Relaxed structures: R-3m Sb(0001) on Pna21 ZnSiN2(010)

5 cells of Sb(0001) on 3 of ZnSiN2(010), with [10-10] along [101]; the film is strained by +1.3% and −4.2% in the plane and +1.9% along its normal. The learned potential PET-MAD placed the film on the substrate, for up to three pairs of terminations. DFT then relaxed up to 6 Å on each side of the interface, with the rest of the substrate held and the rest of the film rigid, and the same atoms of each slab alone.

The interface (N72Sb40Si36Zn36), relaxed in r2SCAN+rVV10:
184
Lattice="5.0186 5.2289 0 -10.0373 5.2289 0 0 0 46.08" pbc="T T F"
N -1.998 2.119 6.573
N -7.016 7.347 6.573
N -1.998 7.348 6.573
Zn -0.121 2.077 6.866
Zn -5.139 7.306 6.866
Zn -0.121 7.306 6.866
N -9.238 5.558 6.972
N -4.219 5.558 6.972
N 0.799 5.558 6.972
Si -7.613 5.904 7.08
Si -2.594 5.904 7.08
Si 2.425 5.904 7.08
N -6.742 4.924 8.164
N -1.723 4.924 8.164
N 3.295 4.924 8.164
Zn -2.519 3.094 8.256
Zn 2.499 3.094 8.256
Si -5.001 4.845 8.328
Si 0.018 4.845 8.328
Zn -2.519 8.322 8.256
Si -5.001 10.074 8.328
N -4.539 3.181 8.503
N 0.479 3.181 8.503
N -4.539 8.41 8.503
N 0.472 0.561 9.744
N -4.547 5.79 9.744
N 0.472 5.79 9.744
Si -0.008 2.239 9.901
Zn -7.528 5.676 9.944
Zn -2.51 5.676 9.944
Zn 2.509 5.676 9.944
Si -5.027 7.468 9.901
Si -0.008 7.468 9.901
N -1.747 2.33 10.048
N -6.765 7.559 10.048
N -1.747 7.559 10.048
N -4.253 2.91 11.299
N 0.766 2.91 11.299
N -4.253 8.138 11.299
Si -2.514 2.994 11.453
Si 2.505 2.994 11.453
Zn -5.019 4.793 11.46
Zn 0 4.793 11.46
Si -2.514 8.223 11.453
Zn -5.019 10.021 11.46
N -7.052 4.665 11.624
N -2.033 4.665 11.624
N 2.985 4.665 11.624
N -2.033 2.051 12.849
N -7.052 7.28 12.849
N -2.033 7.28 12.849
Zn 0 2.178 13.021
Si -7.531 5.609 13.017
Si -2.513 5.609 13.017
Si 2.506 5.609 13.017
Zn -5.018 7.407 13.021
Zn 0 7.407 13.021
N -9.267 5.52 13.18
N -4.248 5.52 13.18
N 0.771 5.52 13.18
N -6.757 4.938 14.415
N -1.739 4.938 14.415
N 3.28 4.938 14.415
Zn -2.509 3.051 14.575
Zn 2.51 3.051 14.575
Si -5.022 4.849 14.579
Si -0.003 4.849 14.579
Zn -2.509 8.28 14.575
Si -5.022 10.078 14.579
N -4.543 3.178 14.746
N 0.476 3.178 14.746
N -4.543 8.407 14.746
N 0.476 0.563 15.971
N -4.543 5.792 15.971
N 0.476 5.792 15.971
Si -0.003 2.235 16.139
Zn -7.528 5.665 16.143
Zn -2.509 5.665 16.143
Zn 2.51 5.665 16.143
Si -5.022 7.463 16.139
Si -0.003 7.463 16.139
N -1.739 2.323 16.303
N -6.757 7.552 16.303
N -1.739 7.552 16.303
N -4.248 2.906 17.537
N 0.771 2.906 17.537
N -4.248 8.134 17.537
Si -2.513 2.994 17.701
Si 2.506 2.994 17.701
Zn -5.018 4.792 17.697
Zn 0 4.792 17.697
Si -2.513 8.223 17.701
Zn -5.018 10.021 17.697
N -7.052 4.665 17.868
N -2.033 4.665 17.868
N 2.985 4.665 17.868
N -2.028 2.05 19.09
N -7.051 7.281 19.098
N -2.029 7.275 19.085
Zn 0.003 2.175 19.26
Si -7.531 5.609 19.269
Si -2.514 5.604 19.264
Si 2.51 5.609 19.262
Zn -5.023 7.408 19.26
Zn 0.004 7.403 19.257
N -9.266 5.518 19.426
N -4.252 5.526 19.42
N 0.773 5.522 19.412
N -6.767 4.94 20.675
N -1.738 4.939 20.658
N 3.284 4.943 20.66
Zn -2.501 3.059 20.795
Zn 2.516 3.062 20.816
Si -5.026 4.848 20.819
Si -0.001 4.849 20.81
Zn -2.52 8.282 20.756
Si -5.02 10.084 20.832
N -4.537 3.178 20.96
N 0.483 3.173 20.964
N -4.557 8.399 20.982
N 0.501 0.573 22.229
N -4.546 5.785 22.214
N 0.493 5.795 22.195
Si 0.03 2.248 22.392
Zn -2.526 5.664 22.434
Zn 2.508 5.727 22.407
Si -5.013 7.447 22.397
Si 0.046 7.458 22.371
N -1.704 2.334 22.544
Zn -7.524 5.709 22.468
N -1.701 7.506 22.504
N -6.744 7.542 22.618
Si -2.57 8.454 23.584
N -4.198 2.933 23.726
N 0.794 2.997 23.733
N -4.199 8.158 23.727
Si -2.539 3.199 23.77
Si 2.45 3.274 23.778
Zn -5.03 4.745 23.932
Zn -0.105 4.772 23.873
Zn -5.095 9.976 23.916
N -6.975 4.653 24.137
N -2.029 4.744 24.13
N 3.025 4.81 24.067
Sb -0.389 6.502 26.208
Sb -1.523 2.236 26.31
Sb -8.506 4.66 26.299
Sb -4.454 5.479 26.432
Sb 2.632 3.246 26.538
Sb -2.746 7.345 27.703
Sb 0.146 4.064 27.797
Sb -3.8 3.025 27.867
Sb 4.203 5.157 28.007
Sb -6.768 6.13 28.044
Sb 0.842 1.776 30.265
Sb -6.174 3.856 30.286
Sb -2.161 4.919 30.257
Sb 1.849 5.954 30.251
Sb -5.177 8.061 30.265
Sb -1.491 2.521 31.801
Sb 2.524 3.567 31.801
Sb -8.517 4.613 31.801
Sb -4.502 5.658 31.801
Sb -0.487 6.704 31.801
Sb -3.834 3.194 34.105
Sb 0.18 4.239 34.105
Sb 4.195 5.285 34.105
Sb -6.846 6.331 34.105
Sb -2.831 7.377 34.105
Sb 0.851 1.841 35.627
Sb -6.176 3.933 35.627
Sb -2.161 4.979 35.627
Sb 1.854 6.024 35.627
Sb -5.172 8.116 35.627
Sb -1.498 2.624 37.997
Sb 2.517 3.67 37.997
Sb -8.524 4.715 37.997
Sb -4.509 5.761 37.997
Sb -0.494 6.807 37.997
Sb -3.839 3.363 39.532
Sb 0.176 4.409 39.532
Sb 4.191 5.454 39.532
Sb -6.85 6.5 39.532
Sb -2.835 7.546 39.532

The strained slab of R-3m Sb(0001) alone (Sb40), relaxed in r2SCAN+rVV10:
40
Lattice="5.0186 5.2289 0 -10.0373 5.2289 0 0 0 26.88" pbc="T T F"
Sb -1.465 2.333 6.859
Sb 2.55 3.379 6.859
Sb -8.491 4.425 6.859
Sb -4.476 5.471 6.859
Sb -0.461 6.516 6.859
Sb -3.806 3.07 8.39
Sb 0.209 4.116 8.39
Sb 4.224 5.161 8.39
Sb -6.817 6.207 8.39
Sb -2.802 7.253 8.39
Sb 0.874 1.764 10.768
Sb -6.152 3.855 10.768
Sb -2.137 4.901 10.768
Sb 1.878 5.947 10.768
Sb -5.149 8.039 10.768
Sb -1.469 2.506 12.29
Sb 2.546 3.552 12.29
Sb -8.495 4.597 12.29
Sb -4.481 5.643 12.29
Sb -0.466 6.689 12.29
Sb -3.813 3.178 14.594
Sb 0.202 4.224 14.594
Sb 4.217 5.27 14.594
Sb -6.824 6.316 14.594
Sb -2.81 7.361 14.594
Sb 0.872 1.826 16.116
Sb -6.154 3.917 16.116
Sb -2.139 4.963 16.116
Sb 1.876 6.009 16.116
Sb -5.151 8.101 16.116
Sb -1.476 2.609 18.486
Sb 2.539 3.654 18.486
Sb -8.502 4.7 18.486
Sb -4.487 5.746 18.486
Sb -0.472 6.792 18.486
Sb -3.817 3.347 20.021
Sb 0.198 4.393 20.021
Sb 4.213 5.439 20.021
Sb -6.829 6.485 20.021
Sb -2.814 7.53 20.021

The interface (N72Sb40Si36Zn36), relaxed in r2SCAN+rVV10:
184
Lattice="5.0186 5.2289 0 -10.0373 5.2289 0 0 0 46.08" pbc="T T F"
N -4.268 2.886 6.623
N 0.751 2.887 6.623
N -4.268 8.115 6.623
Zn -5.123 4.562 6.936
Zn -0.104 4.562 6.936
Zn -5.123 9.791 6.936
N -7.034 4.673 7.008
N -2.015 4.673 7.008
N 3.003 4.673 7.008
Si -2.733 3.154 7.108
Si 2.286 3.154 7.108
Si -2.733 8.383 7.108
N -2.016 2.047 8.194
N -7.035 7.276 8.194
N -2.016 7.276 8.194
Zn -0.007 2.131 8.302
Zn -5.026 7.36 8.302
Zn -0.007 7.36 8.302
Si -7.54 5.614 8.365
Si -2.521 5.614 8.365
Si 2.498 5.614 8.365
N -9.273 5.513 8.54
N -4.255 5.513 8.54
N 0.764 5.513 8.54
N -6.764 4.958 9.788
N -1.745 4.958 9.788
N 3.273 4.958 9.788
Si -5.022 4.846 9.95
Si -0.003 4.846 9.95
Si -5.022 10.075 9.95
Zn -2.512 3.071 9.976
Zn 2.506 3.071 9.976
Zn -2.512 8.3 9.976
N -4.546 3.169 10.097
N 0.473 3.169 10.097
N -4.546 8.397 10.097
N 0.478 0.561 11.34
N -4.541 5.79 11.34
N 0.478 5.79 11.34
Si 0 2.233 11.496
Zn -7.528 5.668 11.515
Zn -2.509 5.668 11.515
Zn 2.509 5.668 11.515
Si -5.019 7.462 11.496
Si 0 7.462 11.496
N -1.739 2.323 11.663
N -6.757 7.552 11.663
N -1.739 7.552 11.663
N -4.248 2.906 12.897
N 0.771 2.906 12.897
N -4.248 8.134 12.897
Si -2.513 2.994 13.061
Si 2.506 2.994 13.061
Zn -5.018 4.792 13.057
Zn 0 4.792 13.057
Si -2.513 8.223 13.061
Zn -5.018 10.021 13.057
N -7.052 4.665 13.228
N -2.033 4.665 13.228
N 2.985 4.665 13.228
N -2.033 2.051 14.454
N -7.052 7.28 14.454
N -2.033 7.28 14.454
Zn 0 2.178 14.625
Si -7.531 5.609 14.621
Si -2.513 5.609 14.621
Si 2.506 5.609 14.621
Zn -5.018 7.407 14.625
Zn 0 7.407 14.625
N -9.267 5.52 14.785
N -4.248 5.52 14.785
N 0.771 5.52 14.785
N -6.757 4.938 16.019
N -1.739 4.938 16.019
N 3.28 4.938 16.019
Zn -2.509 3.051 16.179
Zn 2.51 3.051 16.179
Si -5.022 4.849 16.183
Si -0.003 4.849 16.183
Zn -2.509 8.28 16.179
Si -5.022 10.078 16.183
N -4.543 3.178 16.351
N 0.476 3.178 16.351
N -4.543 8.407 16.351
N 0.476 0.563 17.576
N -4.543 5.792 17.576
N 0.476 5.792 17.576
Si -0.003 2.235 17.743
Zn -7.528 5.665 17.747
Zn -2.509 5.665 17.747
Zn 2.51 5.665 17.747
Si -5.022 7.463 17.743
Si -0.003 7.463 17.743
N -1.739 2.323 17.907
N -6.757 7.552 17.907
N -1.739 7.552 17.907
N -4.251 2.905 19.146
N 0.775 2.909 19.141
N -4.247 8.132 19.145
Si -2.513 2.996 19.302
Si 2.513 2.998 19.311
Zn -5.025 4.789 19.29
Zn 0.006 4.792 19.293
Si -2.51 8.226 19.309
Zn -5.016 10.02 19.297
N -7.05 4.669 19.475
N -2.029 4.668 19.451
N 2.992 4.671 19.467
N -2.034 2.064 20.698
N -7.045 7.292 20.71
N -2.037 7.282 20.708
Zn 0.003 2.175 20.846
Si -2.52 5.605 20.833
Si -7.535 5.621 20.862
Si 2.517 5.617 20.858
Zn -5.014 7.4 20.861
Zn -0.002 7.394 20.861
N -9.27 5.522 21.012
N -4.256 5.494 21.016
N 0.777 5.52 21.012
N -1.725 4.91 22.217
N -6.774 4.949 22.278
N 3.293 4.957 22.261
Si -5.045 4.843 22.436
Si 0.011 4.862 22.425
Si -5.01 10.11 22.447
Zn -2.549 3.051 22.456
Zn 2.524 3.101 22.489
Zn -2.493 8.314 22.47
N -4.577 3.172 22.64
N 0.498 3.204 22.596
N -4.488 8.445 22.609
N 0.513 0.634 23.778
Si -0.189 2.172 23.788
Zn -2.583 5.723 23.759
N -4.518 5.789 23.773
N 0.495 5.782 23.803
Si -5.119 7.387 23.821
Zn -7.577 5.886 23.916
Si -0.091 7.375 23.938
Zn 2.462 5.758 23.953
N -1.809 2.316 24.131
N -1.775 7.484 24.181
N -6.72 7.635 24.15
Sb -3.132 7.548 25.941
Sb -0.013 3.772 26.171
Sb -4.163 2.843 26.345
Sb 3.802 4.819 26.382
Sb -7.202 5.958 26.609
Sb -2.453 4.901 27.291
Sb 0.372 1.449 27.933
Sb 1.486 5.605 27.879
Sb -6.483 3.537 27.952
Sb -5.501 7.755 28.031
Sb -1.931 2.266 30.249
Sb 2.113 3.302 30.209
Sb -4.945 5.415 30.255
Sb -0.925 6.428 30.264
Sb -3.939 9.588 30.262
Sb -4.266 3.009 31.788
Sb -0.251 4.055 31.788
Sb 3.763 5.101 31.788
Sb -7.278 6.146 31.788
Sb -3.263 7.192 31.788
Sb 0.416 1.59 34.092
Sb -6.61 3.681 34.092
Sb -2.595 4.727 34.092
Sb 1.42 5.773 34.092
Sb -5.606 7.864 34.092
Sb -1.925 2.329 35.614
Sb 2.09 3.375 35.614
Sb -4.936 5.466 35.614
Sb -0.921 6.512 35.614
Sb -3.932 9.649 35.614
Sb -4.273 3.112 37.984
Sb -0.258 4.158 37.984
Sb 3.757 5.203 37.984
Sb -7.284 6.249 37.984
Sb -3.269 7.295 37.984
Sb 0.412 1.759 39.519
Sb -6.614 3.85 39.519
Sb -2.599 4.896 39.519
Sb 1.416 5.942 39.519
Sb -5.611 8.034 39.519
